Relaxed surfaces of BaSrSb2Li2 (P-3m1)

Miller indices refer to the conventional cell with roughly a = 4.9 Å, c = 8.8 Å. A slab's termination, or an adsorbate's site, needn't be the most stable one. Unless it was free, the lattice is the bulk crystal's, which may come from another functional.

A (01-11) slab (8 Ba, 16 Li, 16 Sb and 8 Sr atoms), relaxed in r2SCAN with the first 22 atoms held:
48
Lattice="9.7362 0 0 -2.4341 9.7451 0 0 0 31.0038" pbc="T T F"
Li 0 8.14 12.129
Li 4.868 8.14 12.129
Sb 2.434 8.868 13.339
Sb 7.302 8.868 13.339
Ba 2.434 1.824 13.601
Ba 7.302 1.824 13.601
Sb 0 4.525 13.864
Sb 4.868 4.525 13.864
Li 2.434 5.253 15.073
Li 7.302 5.253 15.073
Sr 0 7.608 15.502
Sr 4.868 7.608 15.502
Li 0 0.219 15.93
Li 4.868 0.219 15.93
Sb 2.434 0.947 17.14
Sb 7.302 0.947 17.14
Ba 0 3.648 17.402
Ba 4.868 3.648 17.402
Sb 2.434 6.349 17.665
Sb 7.302 6.349 17.665
Li 0 7.077 18.874
Li 4.868 7.077 18.874
Sr 0.143 3.944 8.249
Li 2.55 6.521 8.479
Li 7.131 5.907 8.638
Sb 0.003 6.989 9.41
Sb 4.871 7.035 9.606
Li 4.817 4.019 9.801
Ba 7.303 9.629 9.81
Ba 4.9 0.155 9.894
Sb 7.382 2.766 9.861
Sb 2.372 2.586 10.039
Li -0.011 3.305 11.367
Sr 2.474 5.703 11.735
Sr 7.254 5.708 11.796
Sr 7.35 9.509 19.208
Sr 2.394 9.514 19.269
Li 7.313 2.167 19.637
Sb 4.93 2.885 20.965
Sb -0.08 2.705 21.143
Ba 2.403 5.317 21.11
Li 2.485 1.453 21.203
Ba 7.301 5.588 21.194
Sb -0.003 8.182 21.398
Sb 4.865 8.228 21.594
Li -2.263 9.31 22.366
Li 2.318 8.696 22.525
Sr 7.159 1.528 22.755

A (01-11) slab (4 Ba, 8 Li, 8 Sb and 4 Sr atoms), relaxed in r2SCAN with the first 10 atoms held:
24
Lattice="4.8681 0 0 -2.4341 9.7451 0 0 0 30.5754" pbc="T T F"
Li 0 8.14 12.129
Sb 2.434 8.868 13.339
Ba 2.434 1.824 13.601
Sb 0 4.525 13.864
Li 2.434 5.253 15.073
Sr 0 7.608 15.502
Li 0 0.219 15.93
Sb 2.434 0.947 17.14
Ba 0 3.648 17.402
Sb 2.434 6.349 17.665
Sr 0 4.087 8.173
Li 2.434 6.702 8.215
Sb 0 7.122 9.437
Ba 0 0.013 9.936
Sb 2.434 2.7 9.965
Li 0 3.348 11.389
Sr 2.434 5.784 11.716
Li 0 7.158 18.898
Sr 2.434 9.568 19.233
Sb 0 2.901 20.973
Li 2.434 1.593 21.052
Ba 2.434 5.56 21.278
Sb 0 8.408 21.407
Li 0 0.122 22.395

A (10-12) slab (5 Ba, 10 Li, 10 Sb and 5 Sr atoms), relaxed in r2SCAN:
30
Lattice="4.8681 0 0 0 12.1773 0 0 0 29.3384" pbc="T T F"
Li 2.434 3.346 7.875
Sb 0 9.995 8.43
Sr 2.434 0.026 8.473
Ba 0 6.522 8.787
Sb 0 2.809 8.851
Li 2.434 9.111 9.324
Li 0 0.487 10.714
Sb 2.434 6.969 11.194
Ba 2.434 3.337 11.562
Sr 0 9.531 11.712
Sb 2.434 12.01 12.058
Li 0 6.11 12.335
Li 2.434 10.019 14.071
Sb 0 4.122 14.234
Ba 0 0.501 14.669
Sr 2.434 6.589 14.669
Sb 0 9.056 15.105
Li 2.434 3.159 15.268
Li 0 7.069 17.003
Sb 2.434 1.168 17.28
Sr 0 3.647 17.626
Ba 2.434 9.841 17.776
Sb 2.434 6.21 18.144
Li 0 0.514 18.625
Li 2.434 4.068 20.014
Sb 0 10.37 20.488
Ba 0 6.657 20.551
Sr 2.434 0.976 20.865
Sb 0 3.184 20.908
Li 2.434 9.833 21.463

A (0001) slab (4 Ba, 8 Li, 8 Sb and 4 Sr atoms), relaxed in r2SCAN with the first 14 atoms held:
24
Lattice="4.8681 0 0 0 8.4318 0 0 0 33.3719" pbc="T T F"
Sr 0 0 12.293
Sr 2.434 4.216 12.293
Li 0 2.811 14.231
Li 2.434 7.027 14.231
Sb 2.434 1.405 14.364
Sb 0 5.621 14.364
Ba 0 0 16.686
Ba 2.434 4.216 16.686
Sb 0 2.811 19.008
Sb 2.434 7.027 19.008
Li 2.434 1.405 19.141
Li 0 5.621 19.141
Sr 0 0 21.079
Sr 2.434 4.216 21.079
Ba 0 0.245 8.28
Li 0 5.453 9.877
Sb 2.434 7.105 10.011
Sb 0 2.769 10.4
Li 2.434 1.513 10.486
Li 0 2.703 22.886
Sb 2.434 1.446 22.972
Sb 0 5.542 23.361
Li 2.434 7.195 23.495
Ba 2.434 3.971 25.092

A (01-12) slab (5 Ba, 10 Li, 10 Sb and 5 Sr atoms), relaxed in r2SCAN:
30
Lattice="4.8681 0 0 0 12.1773 0 0 0 29.1543" pbc="T T F"
Li 0 8.918 8.001
Sb 2.434 2.72 8.148
Ba 0 0.291 8.347
Sr 2.434 6.023 8.766
Li 0 3.656 8.88
Sb 2.434 9.493 8.924
Sb 0 5.63 10.976
Li 2.434 11.473 11.034
Sr 0 9.045 11.465
Ba 2.434 2.891 11.601
Li 2.434 6.648 11.984
Sb 0 0.235 12.107
Sb 2.434 8.5 13.977
Li 0 2.073 14.299
Ba 0 5.838 14.577
Sr 2.434 11.927 14.577
Li 0 9.603 14.855
Sb 2.434 3.177 15.177
Sb 0 11.442 17.048
Li 2.434 5.028 17.17
Ba 2.434 8.785 17.553
Sr 0 2.631 17.69
Li 2.434 0.204 18.12
Sb 0 6.046 18.179
Sb 2.434 2.183 20.23
Li 0 8.021 20.274
Sr 2.434 5.654 20.388
Ba 0 11.386 20.808
Sb 2.434 8.957 21.006
Li 0 2.759 21.154

A (01-13) slab (10 Ba, 20 Li, 20 Sb and 10 Sr atoms), relaxed in r2SCAN with the first 18 atoms held:
60
Lattice="9.7362 0 0 -2.4341 15.3999 0 0 0 27.8262" pbc="T T F"
Li 0 10.634 12.298
Li 4.868 10.634 12.298
Ba 0 6.925 12.71
Ba 4.868 6.925 12.71
Li 0 3.216 13.123
Li 4.868 3.216 13.123
Sb 2.434 4.446 13.815
Sb 7.302 4.446 13.815
Sr 2.434 0.956 13.913
Sr 7.302 0.956 13.913
Sb 0 12.866 14.011
Sb 4.868 12.866 14.011
Li 2.434 14.096 14.703
Li 7.302 14.096 14.703
Ba 2.434 10.387 15.116
Ba 7.302 10.387 15.116
Li 2.434 6.679 15.528
Li 7.302 6.679 15.528
Ba 7.305 14.84 8.024
Li 2.434 13.094 8.083
Li 7.303 11.383 9.081
Sb -0.054 12.705 9.057
Sb 4.924 12.712 9.054
Sr 0.171 9.288 9.284
Sr 4.698 9.299 9.281
Sb 0.01 5.946 9.397
Sb 4.862 5.977 9.405
Li 7.309 7.075 9.787
Li 2.431 6.946 9.996
Ba 2.472 3.576 10.249
Ba 7.272 3.623 10.258
Li 4.745 15.191 10.539
Li 0.121 15.177 10.552
Sb -0.001 1.005 11.135
Sb 7.301 9.507 11.392
Sb 4.868 0.965 11.508
Sr 2.437 12.882 11.506
Sb 2.438 9.372 11.673
Sr 7.3 13.015 11.665
Sr 4.87 4.297 16.161
Sb -0.004 7.94 16.153
Sb 0 0.947 16.318
Sr -0.003 4.431 16.32
Sb 4.869 7.805 16.435
Sb 4.869 0.908 16.692
Li 2.313 2.135 17.275
Li 7.425 2.121 17.287
Ba -0.038 13.736 17.577
Ba 4.898 13.689 17.568
Li 0.003 10.366 17.83
Li 4.862 10.237 18.039
Sb 7.309 11.335 18.421
Sb 2.424 11.366 18.429
Sr 2.263 8.024 18.543
Sr 7.473 8.013 18.546
Li 4.868 5.929 18.745
Sb 2.488 4.607 18.769
Sb 7.246 4.601 18.773
Li 0 4.218 19.744
Ba 4.865 2.472 19.803
